Relaxed structures: amorphous SiO2/HfO2 with an oxide layer of 75% Mo and 25% Lu

Each slab has the added oxide between SiO2 below and HfO2 above. Learned potentials melted, quenched and relaxed it. DFT then relaxed only its middle, for up to 12 steps.

A slab (Hf24Lu2Mo6O117Si24), relaxed in r2SCAN:
173
Lattice="10.5 0 0 0 10.5 0 0 0 31" pbc="T T F"
O 1.109 0.936 5.549
O 3.78 10.468 5.471
O 6.567 9.819 5.729
O 9.047 0.356 5.76
O 8.426 7.992 5.888
Si 2.573 0.771 6.23
Si 8.095 9.594 6.262
Si 10.237 1.318 6.384
O 10.096 2.97 6.395
O 6.473 6.124 6.386
Si 5.128 10.182 6.395
O 3.135 2.263 6.569
O 8.878 5.301 6.633
Si 7.968 6.648 6.744
O 5.051 3.951 6.914
O 5.435 1.147 7.077
O 4.681 8.892 7.28
Si 4.541 2.48 7.365
Si 9.962 4.317 7.357
Si 5.628 5.337 7.537
O 0.673 5.413 7.636
O 2.347 10.496 7.666
O 10.433 0.871 7.939
O 8.275 9.634 7.874
O 4.578 6.407 8.145
O 2.32 7.533 8.055
O 7.896 7.128 8.313
Si 3.906 7.888 8.294
Si 0.96 6.769 8.53
O 10.276 7.886 8.518
O 6.603 4.826 8.736
Si 1.273 0.52 8.77
O 9.624 3.639 8.804
Si 8.754 8.41 8.826
O 4.354 2.448 8.971
O 1.831 1.894 9.423
O 3.972 8.221 9.898
Si 3.134 2.655 10.007
O 2.816 4.242 10.059
O 1.08 6.412 10.064
O 0.966 10.063 10.064
Si 6.934 5.139 10.301
O 8.402 8.591 10.321
Si 9.644 3.918 10.422
O 8.533 5.085 10.617
Si 1.868 5.266 10.866
O 6.471 6.537 10.979
O 9.114 2.558 11.083
O 6.137 3.975 11.097
O 0.532 4.329 11.223
Si 3.547 7.758 11.422
O 3.479 2.083 11.478
O 2.96 6.228 11.637
O 8.669 0.12 11.733
Si 1.082 9.701 11.653
Si 8.71 9.05 11.798
O 2.39 8.803 11.907
O 10.306 8.682 12.123
Si 8.49 1.623 12.232
O 6.891 1.806 12.382
Si 6.339 7.275 12.43
O 4.859 7.924 12.365
Si 6.284 3.297 12.549
O 0.996 0.463 12.677
O 7.586 8.32 12.666
Si 3.505 2.477 13.066
O 4.87 3.333 13.306
O 2.187 3.402 13.358
O 7.508 3.995 13.352
O 9.371 1.757 13.575
O 1.072 5.998 13.698
O 6.535 6.288 13.712
O 3.538 1.203 14.025
Si 0.096 0.801 14.056
O 5.831 10.104 14.126
Mo 0.995 4.413 14.436
Lu 0.209 7.955 14.416
O 9.678 4.314 14.604
Mo 7.955 5.35 14.579
O 8.957 6.803 14.698
O 3.195 9.129 14.681
O 10.147 9.922 14.685
O 3.738 6.383 15.082
Mo 4.474 10.385 15.068
O 0.818 1.711 15.239
O 1.602 4.544 15.987
O 1.438 7.702 15.991
O 7.336 4.952 16.113
Mo 3.245 7.63 16.105
O 5.013 1.023 16.398
O 4.844 8.882 16.453
O 2.331 10.378 16.903
Mo 1.105 1.044 17.048
O 4.982 3.666 17.227
O 5.69 6.467 17.209
O 3.255 6.965 17.733
O 10.186 0.291 17.752
O 7.137 10.498 17.828
Hf 6.039 1.734 18.008
Mo 5.963 4.94 17.954
O 7.878 7.566 18.047
Hf 6.288 8.633 17.969
O 1.731 2.299 18.116
O 7.293 3.317 18.11
O 4.614 1.987 19.369
O 4.664 5.124 19.388
O 4.884 8.26 19.38
Hf 8.701 0.054 19.485
O 7.098 5.356 19.467
O 9.623 1.967 19.596
Lu 3.001 3.55 19.556
O 1.953 5.405 19.571
O 1.988 8.695 19.595
O 9.562 5.292 19.713
O 9.736 8.776 19.654
Hf 3.027 7.128 19.822
Hf 8.463 7.128 19.948
O 7.103 1.444 19.953
Hf 8.395 3.573 19.978
O 7.219 9.157 20.039
O 1.545 3.377 21.055
Hf 0.573 5.321 21.126
Hf 0.685 8.845 21.1
O 1.519 0.198 21.24
Hf 0.373 1.749 21.24
Hf 5.552 1.9 21.186
Hf 5.741 5.302 21.204
Hf 5.668 8.671 21.198
O 6.866 3.603 21.321
O 6.931 6.973 21.357
O 9.398 0.13 21.511
O 1.684 7.03 21.472
O 4.847 0.023 21.588
O 4.32 3.575 21.57
O 4.36 6.994 21.57
O 9.677 7.046 21.625
O 9.562 3.567 21.676
O 0.261 1.796 23.283
O 5.514 1.797 23.289
O 0.264 5.293 23.282
O 5.513 5.298 23.29
O 0.263 8.794 23.283
O 5.516 8.794 23.288
O 2.988 1.799 23.485
O 8.234 1.798 23.477
O 2.986 5.3 23.484
O 8.236 5.3 23.476
O 2.986 8.801 23.485
O 8.238 8.798 23.477
Hf 4.102 0.049 23.776
Hf 9.351 0.049 23.765
Hf 9.351 3.548 23.763
Hf 4.102 3.551 23.774
Hf 9.352 7.049 23.764
Hf 4.1 7.051 23.775
Hf 1.515 1.798 24.869
Hf 6.768 1.796 24.871
Hf 1.514 5.296 24.87
Hf 6.769 5.299 24.871
Hf 1.513 8.797 24.871
Hf 6.77 8.795 24.871
O 0.222 0.048 25.238
O 5.476 0.047 25.246
O 0.221 3.549 25.238
O 5.474 3.551 25.246
O 0.22 7.048 25.238
O 5.474 7.053 25.245
O 2.662 0.049 25.3
O 7.917 0.047 25.293
O 2.662 3.549 25.297
O 7.915 3.549 25.29
O 2.66 7.049 25.299
O 7.917 7.047 25.294

A slab (Hf24Lu2Mo6O117Si24), relaxed in r2SCAN:
173
Lattice="10.5 0 0 0 10.5 0 0 0 30" pbc="T T F"
O 0.8 4.905 5.041
O 2.121 7.28 5.025
O 3.674 9.359 5.33
O 4.831 1.484 5.434
O 0.813 2.128 5.386
O 10.127 7.461 5.396
O 3.021 3.514 5.502
Si 0.868 6.426 5.609
O 6.137 9.443 5.665
Si 1.425 3.586 5.789
O 0.05 10.174 5.799
Si 4.831 10.38 5.909
Si 3.241 7.932 5.997
Si 4.372 2.923 6.19
O 5.405 4.219 6.175
O 4.287 6.705 6.181
Si 9.913 8.779 6.349
O 6.742 6.724 6.418
Si 0.687 0.964 6.536
O 8.355 8.876 6.579
Si 6.857 8.357 6.661
Si 5.452 5.758 6.788
O 1.055 6.288 7.227
O 2.126 0.716 7.279
O 1.073 3.748 7.365
O 2.691 8.242 7.514
O 4.603 10.493 7.501
O 4.023 2.496 7.733
O 10.264 1.556 7.76
O 0.096 8.623 7.812
Si 3.498 0.993 8.131
Si 1.317 7.613 8.117
O 6.269 8.581 8.147
O 5.309 5.519 8.395
Si 0.381 2.865 8.519
O 9.591 3.565 9.255
Si 6.837 8.807 9.649
O 3.596 0.832 9.707
O 1.421 2.555 9.707
O 1.354 7.381 9.682
O 8.292 9.57 9.791
Si 4.975 5.242 9.976
O 4.189 3.783 10.31
O 7.056 7.369 10.348
O 3.828 6.367 10.363
O 5.671 9.673 10.383
O 3.085 9.076 10.729
Si 4.192 10.216 10.707
Si 9.109 3.786 10.801
O 1.656 4.931 10.918
O 8.789 5.351 10.949
Si 1.655 8.392 10.917
O 0.493 9.513 10.902
Si 9.358 9.429 11.046
Si 1.347 3.353 11.118
O 6.041 5.169 11.168
O 8 2.694 11.334
Si 2.723 5.996 11.492
Si 8.079 6.733 11.476
O 9.199 7.929 11.611
O 10.373 3.307 11.738
Si 3.874 3.565 11.886
O 9.039 0.223 11.97
O 2.494 2.746 12.08
O 1.962 7.29 12.104
O 4.241 0.418 12.157
Si 8.181 1.494 12.438
O 3.631 5.086 12.59
O 4.992 2.886 12.843
O 6.713 0.935 12.853
O 7.512 6.549 12.943
Si 5.181 1.272 13.115
Lu 5.912 5.413 13.323
O 8.811 2.103 13.814
O 4.658 0.93 14.612
O 6.973 4.005 14.651
O 1.407 1.289 14.788
O 5.573 6.959 14.921
O 0.608 8.412 14.89
Mo 8.002 2.787 15.376
O 2.578 6.595 15.373
O 10 3.227 15.742
O 7.046 1.457 15.78
Mo 1.163 2.404 16.019
Mo 1.757 7.942 16.025
O 2.729 3.316 16.114
Mo 4.345 0.144 16.245
O 2.926 9.521 16.174
O 9.195 5.714 16.362
Mo 5.613 6.64 16.649
O 5.155 4.9 16.709
O 5.652 9.694 16.671
O 8.107 3.309 17.248
O 7.153 6.99 17.422
O 4.093 1.385 17.473
O 0.92 1.489 17.491
O 0.857 4.481 17.539
Mo 9.624 4.572 17.519
O 0.885 7.429 17.518
O 4.291 7.4 17.546
Hf 3.647 4.063 17.825
O 5.174 3.353 18.963
O 3.025 5.456 19.108
O 9.313 5.661 19.11
O 2.499 2.978 19.221
O 9.675 3.134 19.219
Lu 7.789 1.802 19.341
O 9.541 0.549 19.361
O 5.912 0.695 19.433
O 9.348 8.245 19.351
O 5.955 8.375 19.417
O 2.458 0.451 19.51
O 5.933 5.848 19.486
O 2.442 8.066 19.541
Hf 0.582 7.241 19.556
Hf 0.73 1.731 19.674
Hf 4.151 1.661 19.74
Hf 4.277 7.178 19.743
Hf 7.599 7.173 19.665
O 7.579 3.38 20.747
Hf 5.82 4.401 20.844
Hf 2.47 4.38 20.884
Hf 9.434 4.4 20.86
Hf 9.387 9.719 20.897
Hf 5.995 9.769 20.92
Hf 2.432 9.576 20.971
O 0.749 3.255 21.128
O 0.717 5.797 21.063
O 0.614 8.559 21.114
O 4.149 3.207 21.22
O 4.24 8.572 21.222
O 7.679 8.561 21.185
O 7.737 0.6 21.321
O 7.849 5.864 21.296
O 4.212 0.538 21.411
O 0.683 0.563 21.372
O 4.132 5.819 21.362
O 2.454 4.686 22.998
O 5.951 4.688 23
O 9.453 4.682 23.002
O 2.453 9.934 23.014
O 5.952 9.935 23.014
O 9.452 9.931 23.013
O 2.454 1.96 23.202
O 5.956 1.96 23.204
O 9.454 1.955 23.206
O 2.453 7.212 23.199
O 5.959 7.212 23.204
O 9.456 7.21 23.2
Hf 0.705 0.846 23.498
Hf 4.204 0.847 23.498
Hf 7.703 0.845 23.5
Hf 0.704 6.097 23.484
Hf 4.205 6.1 23.484
Hf 7.706 6.098 23.488
Hf 2.455 3.436 24.584
Hf 5.955 3.436 24.585
Hf 9.455 3.431 24.586
Hf 2.455 8.679 24.593
Hf 5.956 8.681 24.595
Hf 9.456 8.678 24.593
O 0.705 2.288 25.016
O 4.205 2.289 25.014
O 7.705 2.287 25.019
O 0.707 4.726 24.955
O 4.201 4.728 24.955
O 7.7 4.725 24.957
O 0.704 7.532 25.015
O 4.204 7.533 25.013
O 7.71 7.532 25.018
O 0.705 9.973 24.969
O 4.203 9.973 24.969
O 7.7 9.972 24.971

A slab (Hf24Lu2Mo6O117Si24), relaxed in r2SCAN:
173
Lattice="10.5 0 0 0 10.5 0 0 0 30" pbc="T T F"
O 8.537 1.519 5.053
O 7.627 9.33 5.089
O 7.318 6.586 5.155
O 8.149 4.062 5.328
O 9.685 7.836 5.285
O 0.241 3.421 5.396
O 1.026 5.926 5.559
Si 9.214 2.897 5.712
O 5.529 4.662 5.7
Si 8.112 7.9 5.72
Si 7.677 0.293 5.784
O 2.837 4.144 5.947
Si 7.079 5.138 5.89
Si 0.442 7.311 6.138
O 6.146 0.677 6.217
Si 1.261 4.443 6.197
O 1.574 8.473 6.404
Si 4.309 4.074 6.626
O 4.557 2.524 6.938
O 8.451 0.153 7.202
O 9.367 2.627 7.31
O 7.882 7.853 7.34
Si 5.653 1.527 7.537
O 7.405 5.312 7.481
O 10.353 6.924 7.589
O 3.285 7.091 7.702
O 0.984 4.418 7.817
Si 2.449 8.462 7.787
Si 8.473 1.536 8.07
O 7.002 2.208 8.14
O 4.376 4.827 8.06
O 3.362 9.729 8.135
Si 7.291 6.694 8.33
O 5.745 7.101 8.478
Si 4.351 6.326 8.636
O 5.232 0.665 8.792
O 1.438 8.464 9.041
Si 0.071 7.618 9.079
Si 0.55 4.735 9.355
O 8.957 0.908 9.52
Si 4.167 10.201 9.481
O 9.5 8.696 9.647
O 9.594 4.108 9.743
O 8.014 6.319 9.728
O 0.369 6.269 9.907
O 3.726 6.165 10.114
O 7.001 3.895 10.169
O 1.798 4.167 10.202
O 4.911 8.94 10.202
Si 8.299 4.837 10.408
Si 8.87 10.013 10.372
O 4.324 3.647 10.486
O 3.559 0.578 10.724
Si 3.191 4.757 10.754
O 7.348 9.629 10.758
Si 5.781 3.457 11.138
Si 5.978 9.107 11.433
O 5.792 1.909 11.559
O 9.644 10.28 11.81
Si 4.508 0.998 12.024
O 8.463 5 12.016
O 3.048 5.055 12.318
O 5.938 4.444 12.409
O 6.244 7.792 12.351
O 5.282 10.14 12.47
O 0.98 6.895 12.825
O 3.713 1.717 13.195
O 3.908 7.431 13.447
Mo 2.387 6.297 13.533
Mo 7.322 5.035 13.55
Mo 9.394 0.003 13.656
Si 5.475 7.556 13.792
O 1.322 2.344 14.021
O 9.324 1.752 14.213
O 7.889 9.856 14.151
O 6.05 6.127 14.357
O 8.718 6.097 14.391
O 7.481 3.668 14.48
Si 2.809 1.777 14.573
O 0.089 9.779 14.619
O 2.046 5.098 14.723
Si 0.038 2.558 15.001
O 5.796 8.602 14.95
O 2.642 0.322 15.206
O 2.062 7.551 15.222
O 10.2 4.08 15.373
O 3.262 2.806 15.736
O 6.06 0.777 16.051
Mo 9.422 5.923 16.093
Mo 6.643 9.71 16.248
O 0.456 1.944 16.452
Lu 1.842 4.013 16.645
O 9.06 7.532 16.649
O 0.618 5.961 16.834
Lu 1.448 0.079 16.863
O 8.345 9.881 16.922
Mo 2.131 7.425 16.955
O 3.146 5.805 17.172
O 3.308 8.789 17.18
O 8.429 5.144 17.305
O 0.71 8.584 17.422
O 5.836 9.065 17.636
Hf 9.238 8.871 18.518
O 2.557 0.398 18.713
O 2.482 3.616 18.777
O 10.43 0.24 18.854
O 4.99 3.696 19.05
O 2.423 7.21 19.012
O 5.011 0.349 19.15
O 7.848 3.419 19.051
O 10.334 3.609 19.08
O 4.934 7.104 19.108
Hf 4 9 19.112
Hf 3.735 5.421 19.236
O 10.16 6.981 19.153
Hf 9.084 5.225 19.343
Hf 3.786 1.997 19.352
O 7.772 7.756 19.359
Hf 9.033 1.803 19.503
O 8.026 10.442 19.483
Hf 1.254 0.124 20.467
Hf 1.231 3.662 20.543
Hf 6.445 3.651 20.505
Hf 6.365 7.074 20.517
Hf 1.101 7.206 20.538
Hf 6.415 0.291 20.579
O 2.565 9.071 20.612
O 2.361 5.372 20.703
O 7.596 5.391 20.656
O 2.398 1.933 20.788
O 5.43 8.939 20.918
O 10.46 8.952 20.931
O 7.614 1.929 20.961
O 10.367 1.859 21.012
O 5.091 1.984 21.005
O 10.365 5.338 21.038
O 5.088 5.377 20.983
O 1.05 0.163 22.679
O 6.295 0.172 22.656
O 1.05 3.656 22.678
O 6.297 3.661 22.657
O 1.048 7.161 22.681
O 6.295 7.165 22.66
O 3.766 0.165 22.859
O 9.022 0.161 22.863
O 3.768 3.663 22.861
O 9.022 3.658 22.865
O 3.766 7.165 22.857
O 9.023 7.162 22.868
Hf 4.885 1.914 23.14
Hf 4.884 5.415 23.141
Hf 4.883 8.916 23.139
Hf 10.14 1.91 23.16
Hf 10.137 5.41 23.163
Hf 10.138 8.912 23.162
Hf 7.546 0.163 24.244
Hf 7.545 3.659 24.246
Hf 7.546 7.163 24.247
Hf 2.304 0.162 24.261
Hf 2.304 3.661 24.26
Hf 2.305 7.162 24.26
O 1.009 1.914 24.637
O 6.253 1.919 24.616
O 1.008 5.412 24.637
O 6.252 5.416 24.614
O 1.009 8.914 24.637
O 6.253 8.921 24.61
O 3.454 1.911 24.677
O 8.695 1.909 24.679
O 3.452 5.414 24.675
O 8.692 5.409 24.678
O 3.453 8.912 24.676
O 8.693 8.913 24.68

A slab (Hf24Lu2Mo6O117Si24), relaxed in r2SCAN:
173
Lattice="10.5 0 0 0 10.5 0 0 0 30" pbc="T T F"
O 0.289 7.352 5.057
O 8.168 8.371 5.056
O 7.539 0.433 5.215
O 5.524 9.154 5.187
O 8.546 5.795 5.265
O 2.95 8.216 5.262
O 7.878 3.098 5.591
Si 9.219 7.242 5.59
Si 7.068 9.426 5.657
O 3.415 0.221 5.918
Si 4.06 9.236 5.917
O 9.895 1.526 5.984
O 10.325 4.081 5.962
Si 1.636 7.568 5.983
Si 8.265 1.59 6.093
O 1.94 2.366 6.111
Si 8.732 4.411 6.084
Si 0.412 2.685 6.527
O 2.099 6.208 6.756
Si 2.875 1.327 6.961
O 9.375 7.399 7.207
O 1.203 8.597 7.173
O 7.112 9.356 7.289
O 4.313 8.902 7.468
O 4.19 2.051 7.607
O 8.316 4.594 7.628
O 7.849 1.303 7.671
O 9.588 9.929 7.921
Si 10.303 8.498 7.971
O 1.874 0.763 8.151
O 0.317 2.795 8.156
O 5.764 4.244 8.156
O 3.12 4.274 8.181
Si 2.657 5.803 8.231
Si 8.041 10.284 8.257
Si 4.426 3.384 8.51
O 3.954 6.67 8.687
Si 7.229 4.53 8.801
Si 4.144 8.259 8.91
Si 0.914 1.669 9.146
O 1.525 5.982 9.366
O 10.446 8.086 9.515
O 7.468 5.93 9.619
O 2.816 8.834 9.654
O 7.778 9.938 9.806
O 7.489 3.357 9.892
O 5.371 8.654 9.886
O 10.165 1.096 10.04
O 4.5 3.022 10.073
O 1.912 2.187 10.307
Si 0.633 6.879 10.357
O 4.938 0.578 10.908
O 9.954 5.916 10.906
Si 8.336 6.13 10.986
Si 2.517 8.881 11.251
Si 7.999 9.299 11.301
Si 5.211 9.521 11.272
Si 4.737 2.119 11.385
O 8.222 7.692 11.416
Si 7.474 3.359 11.518
O 1.506 7.629 11.531
Si 9.737 1.193 11.627
O 1.952 10.336 11.619
Si 1.998 1.459 11.764
O 8.619 2.31 11.957
O 7.793 4.917 11.97
O 3.952 8.793 12.024
O 9.16 10.205 11.995
O 6.049 2.789 12.083
O 6.592 9.48 12.09
O 3.395 2.063 12.343
O 0.55 1.677 12.489
O 1.702 4.496 13.968
O 4.762 0.038 14.164
O 8.055 4.281 14.906
O 5.705 2.656 15.177
O 2.607 1.123 15.341
O 10.119 6.011 15.311
O 9.973 9.364 15.272
Mo 1.067 4.846 15.477
Mo 3.931 0.114 15.625
O 6.777 6.51 15.798
Mo 8.334 5.601 15.903
O 3.306 8.954 16.102
O 6.204 9.255 16.22
O 0.491 3.366 16.278
O 2.313 5.694 16.464
Mo 5.933 2.499 16.827
Mo 10.017 9.121 16.93
O 7.695 2.357 17.068
O 8.5 7.731 17.09
O 4.912 0.907 17.167
O 0.848 7.876 17.226
Mo 6.559 7.95 17.21
Hf 2.824 7.506 17.415
O 0.722 0.031 17.476
Lu 9.819 1.893 17.466
O 5.082 3.92 17.509
O 8.438 4.917 17.509
O 4.932 7.204 17.487
O 8.675 10.369 17.538
O 6.66 8.814 18.921
O 2.917 8.875 18.986
O 10.156 3.558 19.148
O 2.88 6.292 19.176
O 6.637 6.164 19.295
O 10.023 8.956 19.324
O 6.634 0.916 19.398
O 2.914 0.969 19.364
O 9.982 1.006 19.435
O 6.66 3.673 19.433
O 3.014 3.779 19.375
Lu 4.751 10.296 19.424
Hf 4.893 4.739 19.517
O 10.104 6.111 19.466
Hf 1.284 10.188 19.569
Hf 8.291 10.175 19.621
Hf 1.296 4.848 19.746
Hf 8.341 4.886 19.655
Hf 6.515 7.481 20.827
Hf 3.068 7.551 20.82
Hf 10.041 7.561 20.847
O 4.815 8.633 20.836
Hf 3.058 2.296 20.869
Hf 6.588 2.26 20.901
Hf 10.071 2.322 20.948
O 4.823 3.409 21.038
O 1.351 8.67 21.012
O 8.197 8.655 21.008
O 8.4 3.449 21.131
O 1.279 3.455 21.194
O 4.76 6.103 21.203
O 1.258 0.887 21.309
O 4.779 0.931 21.297
O 8.323 0.891 21.345
O 1.376 6.138 21.326
O 8.285 6.148 21.312
O 3.052 2.037 22.987
O 6.549 2.034 22.985
O 10.052 2.032 22.985
O 3.045 7.285 22.981
O 6.552 7.283 22.983
O 10.054 7.282 22.983
O 3.05 4.759 23.176
O 6.552 4.757 23.177
O 10.052 4.754 23.172
O 3.052 10.011 23.178
O 6.551 10.007 23.175
O 10.052 10.007 23.174
Hf 1.302 0.627 23.468
Hf 4.802 0.628 23.469
Hf 8.302 0.625 23.467
Hf 1.3 5.877 23.465
Hf 4.801 5.875 23.464
Hf 8.303 5.874 23.465
Hf 3.051 3.291 24.569
Hf 6.551 3.289 24.568
Hf 10.051 3.29 24.567
Hf 3.05 8.539 24.565
Hf 6.551 8.54 24.565
Hf 10.052 8.539 24.566
O 1.302 1.999 24.941
O 4.802 2 24.942
O 8.301 1.998 24.937
O 1.301 7.248 24.939
O 4.797 7.249 24.932
O 8.303 7.248 24.935
O 1.299 4.441 24.994
O 4.801 4.441 24.994
O 8.303 4.44 24.995
O 1.3 9.69 24.995
O 4.802 9.69 24.994
O 8.3 9.689 24.994

A slab (Hf24Lu2Mo6O117Si24), relaxed in r2SCAN:
173
Lattice="10.5 0 0 0 10.5 0 0 0 31" pbc="T T F"
O 8.62 4.161 5.481
O 0.747 5.16 5.639
O 5.714 4.137 5.674
O 2.702 7.331 5.767
O 5.277 7.773 5.953
O 3.892 2.138 6.101
O 7.341 6.293 6.09
Si 7.195 4.681 6.151
Si 10.064 4.243 6.301
O 3.81 9.864 6.278
O 3.202 4.806 6.389
Si 2.022 5.938 6.356
Si 4.367 3.67 6.524
Si 3.845 8.242 6.521
O 0.061 2.708 6.65
O 7.486 8.92 6.739
Si 6.628 7.547 6.807
O 9.301 0.423 6.919
Si 3.911 0.792 7.059
Si 8.727 9.537 7.57
O 7.202 4.192 7.689
O 1.394 6.51 7.739
O 9.757 8.275 7.653
Si 9.943 1.676 7.774
O 9.688 4.899 7.752
O 2.667 0.768 8.07
O 5.21 1.019 8.055
O 4.679 3.568 8.113
O 3.847 7.892 8.125
O 6.277 7.185 8.374
Si 0.535 7.675 8.459
Si 8.517 4.153 8.609
O 8.979 2.593 8.726
O 1.433 8.998 8.703
O 0.371 0.977 8.906
Si 5.148 2.332 9.042
O 8.257 10.079 9.021
Si 1.675 0.043 9.107
Si 4.896 7.31 9.232
O 6.532 2.65 9.841
O 10.457 6.955 9.776
O 8.268 5.016 9.932
O 4.41 5.884 9.867
O 4.057 2.14 10.218
O 4.969 8.339 10.472
O 2.275 0.061 10.586
Si 8.434 10.069 10.661
O 1.944 5.459 10.795
O 10.006 9.756 10.972
Si 0.631 6.344 11.108
Si 3.508 5.52 11.183
O 7.97 1.007 11.279
Si 7.088 2.361 11.356
Si 8.482 5.093 11.531
O 7.612 8.937 11.511
Si 4.206 2.53 11.783
O 10.06 5.358 11.823
O 3.936 4.132 11.904
O 1.057 7.692 11.913
O 7.927 3.62 11.992
Si 4.509 8.159 12.019
Si 2.619 0.096 12.155
O 7.714 6.356 12.207
O 3.692 6.769 12.204
O 5.732 2.198 12.262
Si 0.223 9.054 12.26
O 3.764 9.498 12.486
O 3.154 1.576 12.577
Si 7.481 7.893 12.773
O 1.272 10.117 12.923
O 5.78 7.923 12.988
O 9.58 8.595 13.268
O 10.39 1.964 14.052
O 7.594 7.935 14.407
O 9.586 5.831 15.011
Lu 5.729 7.169 15.294
Lu 9.56 8.127 15.323
O 3.595 7.557 15.415
Mo 10.336 1.702 15.712
O 9.675 10.348 15.898
O 4.863 5.191 16.174
O 0.906 7.617 16.346
O 10.388 3.562 16.444
O 1.376 1.516 16.491
Mo 8.949 5.16 16.499
O 7.547 6.428 16.521
O 7.736 3.869 16.609
O 8.732 1.702 16.91
Mo 2.604 7.621 16.892
O 5.755 8.342 16.999
O 8.578 8.618 17.303
O 2.91 3.687 17.569
Mo 8.544 10.419 17.632
O 2.853 9.095 17.681
Mo 4.471 4.561 17.753
O 5.616 3.22 17.969
O 9.607 5.809 18.023
O 6.908 0.66 18.14
O 2.977 6.229 18.078
Hf 1.015 3.08 18.212
Hf 6.972 7.58 18.201
Hf 7.617 2.719 18.415
O 5.814 5.913 18.507
O 9.587 0.089 18.921
O 9.551 3.267 18.961
O 1.712 1.502 19.224
O 1.108 4.491 19.597
O 6.98 9.067 19.727
O 4.251 1.585 19.924
O 7.372 4.178 19.921
O 4.209 4.391 19.954
Hf 9.583 5.119 20.093
O 1.316 9.623 20.065
O 4.11 9.717 20.199
Hf 5.924 0.43 20.326
O 7.668 1.625 20.259
O 7.914 6.67 20.258
O 4.227 6.865 20.29
Mo 2.587 0.421 20.405
Hf 2.485 5.724 20.505
Hf 5.905 5.684 20.55
O 0.349 6.669 20.632
Hf 4.098 2.966 21.555
Hf 7.599 8.3 21.557
Hf 0.796 8.4 21.607
O 2.52 1.604 21.747
Hf 7.515 3.04 21.67
Hf 4.19 8.272 21.687
O 5.81 1.809 21.877
O 9.184 4.304 21.895
O 2.442 7.186 21.92
O 2.702 4.454 22.023
O 5.995 7.113 21.991
O 9.414 9.134 21.979
O 6.036 9.669 22.017
O 5.896 4.312 22.072
O 2.511 9.652 22.135
O 0.695 3.155 23.743
O 4.194 3.16 23.741
O 7.702 3.155 23.743
O 4.198 8.409 23.749
O 0.699 8.404 23.751
O 7.707 8.404 23.752
O 0.694 0.432 23.946
O 4.196 0.434 23.941
O 7.699 0.431 23.945
O 0.697 5.683 23.944
O 4.198 5.687 23.936
O 7.699 5.684 23.941
Hf 2.448 4.572 24.225
Hf 5.947 4.574 24.224
Hf 9.448 4.57 24.229
Hf 2.445 9.821 24.233
Hf 5.946 9.822 24.233
Hf 9.448 9.819 24.237
Hf 0.695 1.91 25.331
Hf 4.195 1.91 25.325
Hf 7.696 1.907 25.329
Hf 0.698 7.155 25.335
Hf 4.2 7.157 25.331
Hf 7.701 7.154 25.334
O 2.445 3.205 25.7
O 5.944 3.204 25.695
O 9.446 3.204 25.705
O 2.447 8.453 25.707
O 5.949 8.453 25.705
O 9.451 8.451 25.714
O 2.446 0.764 25.756
O 5.944 0.764 25.753
O 9.445 0.762 25.759
O 2.451 6.01 25.753
O 5.948 6.01 25.752
O 9.447 6.009 25.757
